Relaxed surfaces of InNLi (P63/mmc)

Miller indices refer to the conventional cell with roughly a = 3.4 Å, c = 15.9 Å. A slab's termination, or an adsorbate's site, needn't be the most stable one. Unless it was free, the lattice is the bulk crystal's, which may come from another functional.

A (10-10) slab (16 In, 16 Li and 16 N atoms), relaxed in r2SCAN:
48
Lattice="3.4039 0 0 0 15.8125 0 0 0 26.1313" pbc="T T F"
In 0 2.517 7.308
In 0 5.389 7.308
N 1.702 1.474 8.109
N 1.702 6.432 8.109
Li 1.702 8.639 8.07
Li 1.702 15.08 8.07
N 0 9.269 9.128
N 0 14.45 9.128
Li 0 0.561 9.193
Li 0 7.345 9.193
In 1.702 10.439 9.91
In 1.702 13.28 9.91
In 1.702 2.555 10.209
In 1.702 5.351 10.209
N 0 1.475 11.086
N 0 6.431 11.086
Li 0 8.607 11.071
Li 0 15.112 11.071
Li 1.702 0.615 12.102
Li 1.702 7.291 12.102
N 1.702 9.363 12.081
N 1.702 14.356 12.081
In 0 10.463 12.976
In 0 13.255 12.976
In 0 2.557 13.155
In 0 5.349 13.155
Li 1.702 8.522 14.029
Li 1.702 15.197 14.029
N 1.702 1.457 14.051
N 1.702 6.45 14.051
N 0 9.381 15.045
N 0 14.337 15.045
Li 0 0.7 15.06
Li 0 7.206 15.06
In 1.702 10.462 15.922
In 1.702 13.257 15.922
In 1.702 2.532 16.221
In 1.702 5.374 16.221
Li 0 8.467 16.938
Li 0 15.251 16.938
N 0 1.363 17.004
N 0 6.543 17.004
N 1.702 9.381 18.022
N 1.702 14.338 18.022
Li 1.702 0.732 18.062
Li 1.702 7.174 18.062
In 0 10.423 18.823
In 0 13.296 18.823

A (0001) slab (4 In, 4 Li and 4 N atoms), relaxed in r2SCAN:
12
Lattice="3.4039 0 0 -1.7019 2.9478 0 0 0 28.8705" pbc="T T F"
Li 0 1.965 7.185
N 1.702 0.983 7.977
In 0 0 9.081
In 0 0 11.884
N 1.702 0.983 12.984
Li 0 1.965 13.792
Li 1.702 0.983 15.078
N 0 1.965 15.887
In 0 0 16.986
In 0 0 19.79
N 0 1.965 20.893
Li 1.702 0.983 21.686

A (20-21) slab (28 In, 28 Li and 28 N atoms), relaxed in r2SCAN with the first 37 atoms held:
84
Lattice="3.4039 0 0 1.7019 31.7621 0 0 0 26.8142" pbc="T T F"
N 3.404 24.88 11.226
N 3.404 6.061 11.446
Li 3.404 8.146 11.64
In 1.702 18.011 11.573
N 3.404 29.86 11.69
In 1.702 20.803 11.833
Li 1.702 0.182 11.885
Li 3.404 14.741 12.255
In 1.702 25.883 12.306
N 3.404 16.826 12.449
Li 1.702 6.778 12.499
In 1.702 28.675 12.567
N 1.702 8.863 12.694
N 3.404 21.805 12.913
In 3.404 1.993 13.04
Li 3.404 23.89 13.108
N 1.702 13.842 13.158
In 3.404 4.785 13.301
Li 1.702 15.927 13.352
Li 3.404 30.486 13.722
In 3.404 9.865 13.774
N 1.702 0.808 13.917
In 3.404 12.657 14.034
Li 1.702 22.522 13.967
N 1.702 24.607 14.161
N 1.702 5.787 14.381
In 3.404 17.737 14.508
Li 1.702 7.872 14.575
N 1.702 29.586 14.625
In 3.404 20.529 14.768
Li 1.702 31.671 14.82
Li 1.702 14.468 15.19
In 3.404 25.609 15.242
Li 3.404 6.504 15.435
N 1.702 16.552 15.384
In 3.404 28.401 15.502
N 3.404 8.589 15.629
In 3.404 2.43 7.146
In 3.404 5.377 7.494
Li 3.404 31.004 7.652
N 1.702 1.327 7.988
N 1.702 6.306 8.473
Li 1.702 8.551 8.651
In 3.404 18.244 8.714
N 1.702 30.191 8.723
Li 3.404 0.412 8.971
In 3.404 21.145 8.98
Li 1.702 14.888 9.234
N 1.702 17.116 9.424
Li 3.404 7.13 9.598
In 3.404 29.199 9.573
N 3.404 9.051 9.766
N 1.702 22.112 9.898
In 1.702 2.268 10.123
Li 1.702 24.418 10.144
N 3.404 14.192 10.25
In 1.702 5.071 10.411
Li 3.404 16.11 10.437
In 1.702 10.11 10.701
N 3.404 1.075 10.927
Li 1.702 30.799 10.858
In 1.702 12.969 10.961
Li 3.404 22.925 11.051
N 1.702 21.574 15.748
Li 1.702 23.505 16.003
In 1.702 1.665 16.122
N 3.404 13.551 16.146
In 1.702 4.51 16.35
Li 3.404 15.829 16.328
Li 1.702 30.295 16.644
N 3.404 0.448 16.826
In 1.702 9.477 16.787
In 1.702 12.337 16.806
Li 3.404 22.013 16.881
N 3.404 24.316 17.145
N 3.404 5.53 17.273
Li 3.404 7.471 17.507
N 3.404 29.285 17.609
Li 3.404 31.512 17.846
In 1.702 25.241 18.126
Li 1.702 6.054 18.398
In 1.702 28.181 18.402
N 1.702 8.178 18.557
In 3.404 8.787 19.892

A (21-30) slab (40 In, 40 Li and 40 N atoms), relaxed in r2SCAN:
120
Lattice="9.0058 0 0 0 15.8125 0 0 0 25.4818" pbc="T T F"
In 0.205 2.506 7.293
In 0.205 5.401 7.293
Li 1.753 8.633 7.523
Li 1.753 15.086 7.523
Li 3.65 0.555 7.669
N 1.867 1.341 7.679
N 1.867 6.565 7.679
Li 3.65 7.351 7.669
N 3.701 9.251 8.003
N 3.701 14.468 8.003
In 5.38 10.437 8.253
In 5.38 13.282 8.253
In 5.936 2.568 8.458
In 5.936 5.338 8.458
Li 7.843 8.512 8.577
Li 7.843 15.206 8.577
N 7.76 1.493 8.662
N 7.76 6.413 8.662
Li 0.727 0.603 9.146
Li 0.727 7.303 9.146
N 0.589 9.272 9.106
N 0.589 14.447 9.106
In 2.615 2.546 9.35
In 2.615 5.36 9.35
In 2.41 10.444 9.319
In 2.41 13.274 9.319
N 4.56 1.496 9.712
N 4.56 6.41 9.712
Li 4.374 8.467 9.713
Li 4.374 15.252 9.713
N 6.365 9.371 9.996
N 6.365 14.348 9.996
Li 6.431 0.565 10.134
Li 6.431 7.341 10.134
In 8.311 10.462 10.369
In 8.311 13.257 10.369
In 8.425 2.55 10.608
In 8.425 5.356 10.608
N 1.324 1.483 10.927
N 1.324 6.423 10.927
Li 1.259 8.572 10.915
Li 1.259 15.147 10.915
Li 3.177 0.653 11.282
Li 3.177 7.253 11.282
N 3.177 9.341 11.265
N 3.177 14.377 11.265
In 5.082 10.439 11.549
In 5.082 13.28 11.549
In 5.182 2.56 11.678
In 5.182 5.347 11.678
N 7.098 1.445 12.026
N 7.098 6.462 12.026
Li 7.095 8.559 12.001
Li 7.095 15.159 12.001
Li 0.025 0.634 12.41
Li 0.025 7.272 12.41
N 8.952 9.377 12.38
N 8.952 14.342 12.38
In 1.89 10.472 12.694
In 1.89 13.247 12.694
In 1.97 2.566 12.788
In 1.97 5.34 12.788
N 3.913 1.471 13.102
N 3.913 6.435 13.102
Li 3.835 8.54 13.072
Li 3.835 15.178 13.072
Li 5.771 0.653 13.481
Li 5.771 7.253 13.481
N 5.767 9.351 13.456
N 5.767 14.368 13.456
In 7.684 10.466 13.804
In 7.684 13.253 13.804
In 7.783 2.533 13.933
In 7.783 5.373 13.933
N 0.683 1.435 14.217
N 0.683 6.471 14.217
Li 0.683 8.559 14.2
Li 0.683 15.159 14.2
Li 2.601 0.666 14.567
Li 2.601 7.241 14.567
N 2.536 9.39 14.554
N 2.536 14.329 14.554
In 4.44 10.456 14.873
In 4.44 13.262 14.873
In 4.554 2.555 15.113
In 4.554 5.351 15.113
Li 6.434 8.471 15.348
Li 6.434 15.248 15.348
N 6.501 1.465 15.485
N 6.501 6.442 15.485
Li 8.492 0.561 15.768
Li 8.492 7.345 15.768
N 8.305 9.402 15.77
N 8.305 14.316 15.77
In 1.245 10.452 16.132
In 1.245 13.266 16.132
In 1.449 2.538 16.163
In 1.449 5.368 16.163
Li 3.132 8.509 16.335
Li 3.132 15.21 16.335
N 3.27 1.366 16.376
N 3.27 6.541 16.376
N 5.106 9.399 16.82
N 5.106 14.32 16.82
Li 5.022 0.606 16.904
Li 5.022 7.3 16.904
In 6.929 10.474 17.024
In 6.929 13.245 17.024
In 7.486 2.531 17.229
In 7.486 5.375 17.229
N 0.159 1.344 17.479
N 0.159 6.562 17.479
Li 0.21 8.462 17.813
N 1.992 9.247 17.803
N 1.992 14.472 17.803
Li 0.21 15.257 17.813
Li 2.106 0.726 17.959
Li 2.106 7.18 17.959
In 3.654 10.412 18.188
In 3.654 13.307 18.188

A (10-11) slab (16 In, 16 Li and 16 N atoms), relaxed in r2SCAN with the first 19 atoms held:
48
Lattice="3.4039 0 0 1.7019 16.0849 0 0 0 27.3806" pbc="T T F"
In 1.702 9.74 11.517
Li 3.404 15.815 11.65
N 3.404 5.624 11.749
In 1.702 12.497 12.031
Li 3.404 7.682 12.133
Li 1.702 6.242 12.864
In 3.404 1.427 12.966
N 1.702 8.3 13.248
Li 3.404 14.194 13.347
In 3.404 4.184 13.48
N 1.702 0.167 13.731
N 1.702 13.216 14.164
In 3.404 9.2 14.415
Li 1.702 15.274 14.548
N 1.702 5.084 14.647
In 3.404 11.957 14.929
Li 1.702 7.142 15.031
Li 3.404 5.702 15.762
In 1.702 0.887 15.864
In 3.404 2.445 7.141
Li 3.404 15.315 7.311
In 3.404 5.376 7.738
N 1.702 1.258 7.878
N 1.702 14.387 8.298
Li 3.404 0.253 8.763
N 1.702 6.193 8.83
In 3.404 13.359 9.08
Li 1.702 8.448 9.273
Li 3.404 6.907 10.002
In 1.702 1.985 10.087
N 3.404 8.825 10.422
Li 1.702 14.788 10.531
In 1.702 4.754 10.612
N 3.404 0.72 10.78
N 3.404 13.789 11.231
N 3.404 7.833 16.191
Li 1.702 13.771 16.265
In 1.702 3.654 16.5
N 1.702 15.712 16.525
N 3.404 12.702 17.079
In 1.702 8.583 17.421
N 3.404 4.595 17.506
Li 3.404 14.946 17.488
In 1.702 11.441 17.659
Li 3.404 6.506 17.928
Li 1.702 5.011 18.68
N 1.702 7.117 19.037
In 3.404 7.581 20.442

A (21-31) slab (40 In, 40 Li and 40 N atoms), relaxed in r2SCAN with the first 47 atoms held:
120
Lattice="9.0058 0 0 3.2164 15.8517 0 0 0 26.0099" pbc="T T F"
N 6.433 14.116 10.964
Li 3.216 0.352 11.111
N 1.287 6.177 11.149
In 8.363 10.196 11.06
Li 10.292 8.265 11.296
In 8.363 12.994 11.257
In 5.146 2.231 11.616
Li 3.216 6.96 11.577
N 3.216 9.049 11.724
In 5.146 5.029 11.813
Li 10.292 14.873 11.762
N 7.076 1.11 11.909
N 3.216 14.037 12.075
Li 9.006 0.274 12.222
In 5.146 10.118 12.171
N 7.076 6.098 12.26
Li 7.076 8.187 12.408
In 5.146 12.916 12.369
In 1.93 2.153 12.727
Li 9.006 6.882 12.688
N 9.006 8.97 12.835
In 1.93 4.951 12.924
Li 7.076 14.795 12.873
N 3.86 1.031 13.02
N 9.006 13.959 13.187
Li 5.789 0.196 13.334
In 10.936 10.04 13.283
N 3.86 6.02 13.372
Li 3.86 8.108 13.519
In 10.936 12.837 13.48
In 7.719 2.075 13.839
Li 5.789 6.804 13.799
N 5.789 8.892 13.947
In 7.719 4.872 14.036
Li 3.86 14.716 13.985
N 0.643 0.953 14.132
N 5.789 13.881 14.298
Li 2.573 0.117 14.445
In 7.719 9.961 14.394
N 9.649 5.942 14.483
Li 9.649 8.03 14.63
In 7.719 12.759 14.591
In 4.503 1.996 14.95
Li 2.573 6.725 14.911
In 4.503 4.794 15.147
N 2.573 8.814 15.058
Li 9.649 14.638 15.096
In 9.215 2.509 7.27
Li 4.984 15.112 7.26
In 9.208 5.418 7.459
Li 3.66 0.555 7.58
N 1.872 1.321 7.58
In 8.801 13.559 7.734
N 6.932 14.484 7.745
N 1.861 6.559 7.936
Li 3.657 7.357 8.014
Li 1.772 8.656 7.956
Li 11.141 15.134 8.295
In 5.939 2.488 8.429
N 3.739 9.21 8.508
N 7.76 1.391 8.552
In 5.926 5.266 8.619
N 3.856 14.347 8.827
N 7.748 6.329 8.898
In 5.394 10.415 8.886
Li 0.76 0.461 9
Li 7.83 8.503 9.031
In 5.702 13.208 8.963
In 2.607 2.415 9.328
Li 9.696 7.193 9.433
In 2.595 5.235 9.51
Li 7.657 15.073 9.548
N 4.553 1.315 9.598
N 9.605 9.161 9.597
N 9.606 14.216 9.778
In 2.435 10.283 9.899
Li 6.482 0.368 9.955
N 4.55 6.239 9.961
In 11.563 13.087 10.028
Li 4.418 8.321 10.153
Li 6.444 7.138 10.447
N 6.404 9.158 10.547
In 8.415 2.313 10.562
In 8.404 5.116 10.747
Li 4.502 14.917 10.694
N 1.315 1.219 10.811
N 6.463 0.877 15.316
In 4.464 9.895 15.487
N 11.534 13.749 15.483
Li 11.659 15.821 15.574
N 6.472 5.824 15.677
Li 6.44 7.878 15.778
In 4.486 12.71 15.774
In 1.416 1.894 16.11
Li 8.479 6.711 16.094
Li 6.37 14.638 16.114
N 3.259 0.753 16.243
In 1.417 4.699 16.285
N 8.31 8.797 16.26
N 8.377 13.695 16.55
N 3.257 5.823 16.602
In 10.173 12.469 16.632
Li 8.252 15.828 16.678
Li 3.23 7.808 16.751
In 10.302 9.648 16.778
In 7.431 1.806 17.146
Li 5.052 6.491 17.14
N 9.124 0.63 17.34
In 7.445 4.622 17.337
N 5.146 8.616 17.252
N 5.21 13.809 17.522
Li 3.385 14.559 17.549
In 6.902 9.81 17.601
N 9.139 5.758 17.716
Li 2.075 0.001 17.807
In 6.899 12.661 17.837
Li 2.108 6.283 18.223
N 2.014 8.321 18.284
Li 9.199 7.561 18.373
In 3.818 9.125 19.039

A (21-32) slab (40 In, 40 Li and 40 N atoms), relaxed in r2SCAN with the first 49 atoms held:
120
Lattice="9.0058 0 0 -2.5731 15.9688 0 0 0 26.5537" pbc="T T F"
Li 3.216 15.722 11.026
N 0 8.542 11.14
N 3.86 5.561 11.47
Li -1.93 14.349 11.583
In 7.719 1.593 11.661
In 1.93 9.577 11.661
Li 3.86 7.634 11.762
N 0 13.494 11.838
N 0.643 0.454 11.875
Li 5.789 6.313 11.951
In 7.719 4.37 12.052
In 1.93 12.354 12.052
Li 0 15.567 12.13
N 5.789 8.386 12.243
N 0.643 5.406 12.573
Li 3.86 14.194 12.686
In 4.503 1.438 12.764
In -1.287 9.422 12.764
Li 0.643 7.479 12.865
N 5.789 13.338 12.941
N 6.433 0.298 12.979
Li 2.573 6.158 13.054
In 4.503 4.215 13.155
In -1.287 12.199 13.155
Li 5.789 15.411 13.233
N 2.573 8.231 13.346
N 6.433 5.25 13.676
Li 0.643 14.038 13.79
In 1.287 1.282 13.867
In 4.503 9.266 13.867
Li 6.433 7.323 13.969
N 2.573 13.183 14.044
N 3.216 0.143 14.082
Li -0.643 6.002 14.157
In 1.287 4.059 14.259
In 4.503 12.044 14.259
Li 2.573 15.256 14.336
N -0.643 8.075 14.45
N 3.216 5.095 14.78
Li 6.433 13.883 14.893
In 7.076 1.127 14.971
In 1.287 9.111 14.971
Li 3.216 7.168 15.072
N -0.643 13.027 15.147
N 6.433 15.956 15.185
Li 5.146 5.847 15.261
In 7.076 3.904 15.362
In 1.287 11.888 15.362
Li -0.643 15.101 15.44
In 5.486 13.332 6.76
Li 1.652 14.985 6.953
In 2.74 2.205 7.343
N 3.7 14.252 7.352
Li 6.158 0.216 7.482
N 4.388 0.976 7.55
In 2.774 5.081 7.734
Li -1.277 14.768 8.147
N 4.443 6.166 8.296
In 8.489 2.068 8.498
Li 6.245 6.947 8.451
Li 4.366 8.248 8.461
N 1.309 0.986 8.552
N 0.569 14.053 8.585
In 2.507 13.299 8.742
Li 3.224 0.024 8.881
In -0.505 4.828 8.879
N 6.335 8.771 9.059
Li 4.711 14.716 9.15
N 1.314 5.875 9.239
In 5.154 1.916 9.381
Li 1.405 8.013 9.536
In -1.008 9.932 9.526
N 7.112 0.811 9.562
N 6.46 13.889 9.643
In -0.692 12.733 9.733
In 5.167 4.722 9.769
Li 3.278 6.699 9.831
Li -2.467 15.84 9.951
N 3.181 8.657 10.117
N 7.121 5.702 10.289
In 5.019 9.751 10.509
In 1.976 1.765 10.625
Li 6.999 7.763 10.64
Li 1.196 14.528 10.582
N 3.203 13.667 10.749
N 3.869 0.635 10.784
In 5.173 12.56 10.847
Li 0.013 6.555 10.851
In 1.973 4.539 10.994
N 5.116 7.967 15.585
Li 3.171 13.774 15.913
N 0.039 4.896 15.965
In 3.979 0.922 16.129
In 7.076 8.887 16.093
Li 0.048 6.962 16.172
N 3.253 15.762 16.182
In 6.974 11.686 16.256
N 5.157 12.849 16.268
In 3.975 3.726 16.487
Li 2.113 5.808 16.511
Li 5.026 14.934 16.553
N 1.887 7.829 16.684
N 5.813 4.818 16.872
In 0.966 0.804 17.141
Li 5.762 6.788 17.131
N 2 12.836 17.209
Li 0.189 13.62 17.197
N 0.077 15.569 17.245
Li 7.609 5.457 17.414
In 3.809 8.685 17.364
In 3.657 11.589 17.447
In 1.019 3.614 17.537
N 7.696 7.496 17.672
Li 2.071 14.852 17.687
N 2.727 4.7 18.041
Li 4.718 5.151 18.511
In 0.625 8.154 18.548
N 4.613 7.203 18.763
Li 2.854 6.366 19.09
In 6.466 7.899 19.415

A (20-23) slab (32 In, 32 Li and 32 N atoms), relaxed in r2SCAN with the first 50 atoms held:
96
Lattice="3.4039 0 0 1.7019 32.8382 0 0 0 28.4891" pbc="T T F"
In 1.702 9.277 11.383
In 3.404 20.386 11.428
N 3.404 13.3 11.488
N 1.702 24.506 11.56
Li 3.404 7.173 11.815
In 3.404 0.869 12.093
In 1.702 11.978 12.138
Li 3.404 15.316 12.051
Li 3.404 30.369 12.179
Li 1.702 5.674 12.416
N 1.702 21.179 12.67
N 3.404 32.385 12.743
In 3.404 3.57 12.848
In 3.404 25.299 12.802
N 1.702 29.322 12.907
N 1.702 7.69 12.98
Li 1.702 23.195 13.234
In 1.702 16.891 13.512
Li 1.702 31.339 13.471
Li 3.404 13.553 13.599
In 3.404 28 13.558
Li 3.404 21.696 13.835
N 1.702 4.363 14.09
In 3.404 8.483 14.222
N 3.404 15.569 14.163
N 1.702 12.506 14.327
In 1.702 19.592 14.267
N 3.404 23.712 14.399
Li 1.702 6.379 14.654
In 1.702 0.075 14.932
Li 1.702 14.523 14.89
In 3.404 11.184 14.977
Li 1.702 29.575 15.018
Li 3.404 4.88 15.255
N 3.404 20.385 15.509
In 1.702 24.505 15.641
N 1.702 31.591 15.582
In 1.702 2.776 15.687
N 3.404 28.528 15.746
N 3.404 6.896 15.819
Li 3.404 22.401 16.073
Li 3.404 30.545 16.31
Li 1.702 12.759 16.438
In 3.404 16.097 16.351
In 1.702 27.206 16.397
Li 1.702 20.902 16.674
N 3.404 3.569 16.929
N 1.702 14.775 17.002
In 1.702 7.689 17.061
In 3.404 18.798 17.106
In 3.404 5.806 6.968
Li 3.404 15.151 7.703
In 1.702 18.381 7.784
N 1.702 6.113 8.439
N 3.404 17.134 8.424
N 1.702 14.149 8.624
In 1.702 21.262 8.627
Li 1.702 8.192 9.046
Li 1.702 31.18 9.148
Li 1.702 16.062 9.221
In 3.404 13.049 9.301
In 1.702 1.673 9.414
Li 3.404 6.635 9.567
N 3.404 21.972 9.79
N 3.404 0.323 9.86
In 1.702 4.517 9.898
N 3.404 30.173 10.056
N 3.404 8.49 10.234
Li 3.404 24.249 10.421
Li 3.404 32.091 10.625
In 3.404 17.677 10.679
In 1.702 29.018 10.686
Li 1.702 14.375 10.849
Li 1.702 22.611 11.019
N 3.404 5.098 11.208
N 1.702 16.364 11.275
N 3.404 11.721 17.192
N 1.702 22.986 17.281
Li 3.404 5.504 17.459
In 1.702 10.432 17.66
Li 3.404 13.934 17.808
In 1.702 31.893 17.796
Li 3.404 28.827 17.864
Li 1.702 3.907 18.039
N 1.702 19.609 18.244
N 3.404 30.75 18.433
N 1.702 6.09 18.58
In 3.404 23.567 18.589
N 1.702 27.76 18.629
Li 1.702 21.445 18.923
In 3.404 26.41 19.081
Li 3.404 19.867 19.445
Li 1.702 29.74 19.353
In 3.404 6.451 19.998
N 3.404 21.966 20.045
In 1.702 22.315 21.508

A (21-33) slab (40 In, 40 Li and 40 N atoms), relaxed in r2SCAN:
120
Lattice="9.0058 0 0 0.6433 16.1619 0 0 0 25.3391" pbc="T T F"
In 5.852 5.48 7.117
Li 1.882 8.928 7.112
Li 4.963 14.974 7.398
In 8.774 13.383 7.624
Li 6.248 0.064 7.824
N 3.657 9.125 7.768
N 6.911 14.293 7.765
In 2.743 1.894 7.873
N 4.447 0.746 8.025
N 7.651 6.169 7.998
Li 7.725 8.132 8.178
Li 0.513 6.781 8.31
In 5.369 10.118 8.336
Li 2.104 14.85 8.449
In 2.732 4.644 8.476
N 0.625 8.707 8.76
In 5.683 12.854 8.791
N 3.829 13.975 8.841
Li 4.224 7.691 8.919
N 1.309 0.693 9.027
N 4.52 5.695 8.974
In 8.515 1.891 9.112
In 8.322 4.655 9.333
Li 3.965 15.876 9.33
In 2.421 9.818 9.415
Li 6.34 6.594 9.502
Li 7.616 14.649 9.643
N 0.576 13.724 9.722
N 6.371 8.619 9.751
In 2.523 12.577 9.845
In 5.197 1.565 9.909
N 1.329 5.504 9.92
N 7.14 0.484 10.047
Li 0.661 15.688 10.224
In 8.33 9.566 10.3
Li 1.282 7.585 10.368
In 5.214 4.275 10.574
Li 3.262 6.292 10.589
Li 4.483 14.269 10.786
In 8.308 12.306 10.946
N 6.393 13.436 10.908
N 3.141 8.282 10.992
In 1.998 1.329 11.135
N 7.108 5.314 11.107
N 3.902 0.214 11.238
In 5.069 9.255 11.447
Li 6.401 15.507 11.402
Li 7.1 7.395 11.502
Li 9.01 6.035 11.628
In 1.967 4.078 11.657
Li 1.302 14.08 11.82
N 8.95 8.078 12.047
N 3.171 13.195 12.016
In 5.097 12.006 12.072
In 7.758 1.124 12.181
N 3.887 5.075 12.228
N 1.314 16.12 12.293
Li 3.238 15.257 12.501
Li 3.833 7.126 12.64
In 1.867 9.064 12.621
In 7.782 3.872 12.718
Li 5.816 5.81 12.699
Li 7.054 13.841 12.838
N 8.978 12.978 13.046
N 5.762 7.861 13.111
In 1.891 11.812 13.158
In 4.552 0.93 13.267
N 0.699 4.858 13.292
N 7.121 15.903 13.323
Li 8.99 15.017 13.519
Li 0.639 6.901 13.711
In 7.682 8.858 13.682
Li 2.549 5.541 13.837
In 4.58 3.681 13.892
Li 3.892 13.591 13.937
N 5.747 12.722 14.101
N 2.541 7.622 14.232
In 7.651 11.607 14.204
N 6.508 4.654 14.347
In 1.341 0.63 14.393
N 3.899 15.662 14.431
Li 5.809 14.829 14.553
Li 6.387 6.644 14.75
In 4.435 8.661 14.765
In 1.319 3.37 15.039
Li 8.367 5.351 14.971
Li 0.625 13.41 15.115
N 2.509 12.452 15.293
N 8.32 7.432 15.419
In 4.452 11.371 15.43
In 7.126 0.359 15.494
N 3.278 4.317 15.588
N 0.711 15.373 15.618
Li 2.676 14.448 15.696
Li 3.309 6.342 15.837
In 7.228 3.118 15.924
In 1.327 8.281 16.006
Li 6.327 13.222 16.009
In 1.134 11.045 16.227
N 8.34 12.243 16.313
Li 5.426 5.245 16.421
N 5.13 7.241 16.365
In 3.966 0.082 16.548
N 6.463 15.123 16.498
N 9.024 4.229 16.579
In 6.917 8.291 16.863
Li 8.189 14.248 16.89
In 4.28 2.818 17.004
Li 9.136 6.155 17.029
Li 1.924 4.804 17.161
N 1.998 6.767 17.341
N 5.202 12.19 17.315
In 6.906 11.042 17.466
Li 3.401 12.872 17.515
N 5.992 3.811 17.571
N 3.381 14.805 17.574
In 1.518 15.715 17.715
Li 5.329 14.124 17.941
Li 7.767 4.008 18.227
In 3.797 7.456 18.222

A (21-32) slab (40 In, 40 Li and 40 N atoms), relaxed in r2SCAN:
120
Lattice="9.0058 0 0 -2.5731 15.9688 0 0 0 25.0427" pbc="T T F"
Li 3.722 7.527 6.904
Li 0.182 6.093 7.098
N 2.049 6.578 7.125
Li 4.986 15.191 7.23
In 5.947 2.293 7.528
Li 0.477 0.492 7.639
Li 1.807 8.391 7.636
In -0.399 10.644 7.63
N -2.082 14.502 7.63
In -0.299 13.469 7.651
N 7.669 1.166 7.759
In 5.895 5.086 7.919
N 3.795 9.16 7.988
N 7.639 6.151 8.325
Li 2.098 15.137 8.342
In 5.617 10.121 8.356
In 2.724 2.444 8.748
In 2.547 5.337 8.694
Li -1 7.992 8.692
In 5.672 13.134 8.742
N 3.837 14.249 8.712
N 4.52 1.167 8.773
N 0.559 9.274 8.941
Li 6.566 0.228 9.123
N 4.568 5.931 9.443
Li 4.338 7.967 9.484
In 2.579 10.157 9.483
Li -1.409 14.997 9.495
In 8.42 2.141 9.582
N 0.601 14.056 9.597
N 1.351 1.034 9.791
Li 6.382 6.818 9.844
In 2.544 12.919 9.822
In -0.539 4.936 9.94
Li 3.212 0.107 10.002
N 6.427 8.854 10.056
Li 1.266 7.865 10.431
N 1.365 5.828 10.57
In -0.741 9.945 10.678
Li 4.502 14.659 10.663
In 5.213 1.91 10.817
N 6.391 13.816 10.808
N 7.128 0.809 11
Li 3.223 6.584 11.014
In -0.686 12.737 10.96
In 5.223 4.669 11.142
N 3.133 8.679 11.154
Li 6.407 15.961 11.195
N 7.136 5.717 11.651
In 5.066 9.655 11.676
Li 1.316 14.538 11.702
In 1.971 1.78 11.878
Li 7.073 7.761 11.85
N 3.176 13.645 11.929
Li 0.066 6.504 12.045
N 3.886 0.596 12.066
In 5.096 12.449 12.073
In 1.986 4.551 12.269
N -0.067 8.566 12.279
Li 3.262 15.727 12.305
Li -1.975 14.345 12.738
N 3.927 5.537 12.764
In 1.874 9.552 12.774
In 7.77 1.654 12.97
Li 3.793 7.599 12.998
N -0.026 13.507 12.976
N 0.684 0.458 13.114
Li 5.792 6.342 13.192
In 1.889 12.323 13.165
Li -0.029 15.534 13.34
In 7.799 4.448 13.367
N 5.729 8.386 13.392
Li 3.886 14.11 13.848
N 0.727 5.424 13.888
In -1.364 9.434 13.901
Li 0.637 7.519 14.029
N 5.737 13.294 14.042
In 4.546 1.366 14.083
N 6.474 0.287 14.235
In -1.354 12.193 14.225
In 4.601 4.158 14.364
Li 5.791 15.413 14.379
N 2.495 8.275 14.472
Li 2.594 6.238 14.612
N 6.438 5.249 14.986
Li 0.648 13.996 15.041
In 4.399 9.167 15.103
In 1.316 1.184 15.221
Li 6.484 7.285 15.198
N 2.509 13.069 15.251
N 3.259 0.047 15.445
In 4.445 11.962 15.461
Li 2.695 15.075 15.547
In 1.28 3.946 15.559
Li -0.479 6.136 15.559
N -0.709 8.172 15.6
Li 6.299 13.875 15.92
N 3.3 4.829 16.102
In 7.193 0.969 16.301
In 1.313 8.766 16.349
In 1.136 11.659 16.294
N -0.661 12.936 16.269
N -2.55 15.823 16.331
Li 4.859 6.111 16.351
In 7.248 3.982 16.686
N 5.227 7.952 16.718
Li -0.811 14.934 16.701
N 0.065 4.944 17.055
In 6.97 9.018 17.124
N 5.197 12.937 17.283
In 4.159 0.634 17.392
In 4.258 3.459 17.413
Li 2.053 5.712 17.407
Li 3.382 13.611 17.403
N 3.368 15.57 17.412
In 6.918 11.81 17.515
Li 5.306 14.881 17.812
N 1.811 7.525 17.918
Li 3.678 8.01 17.945
Li 0.137 6.576 18.139
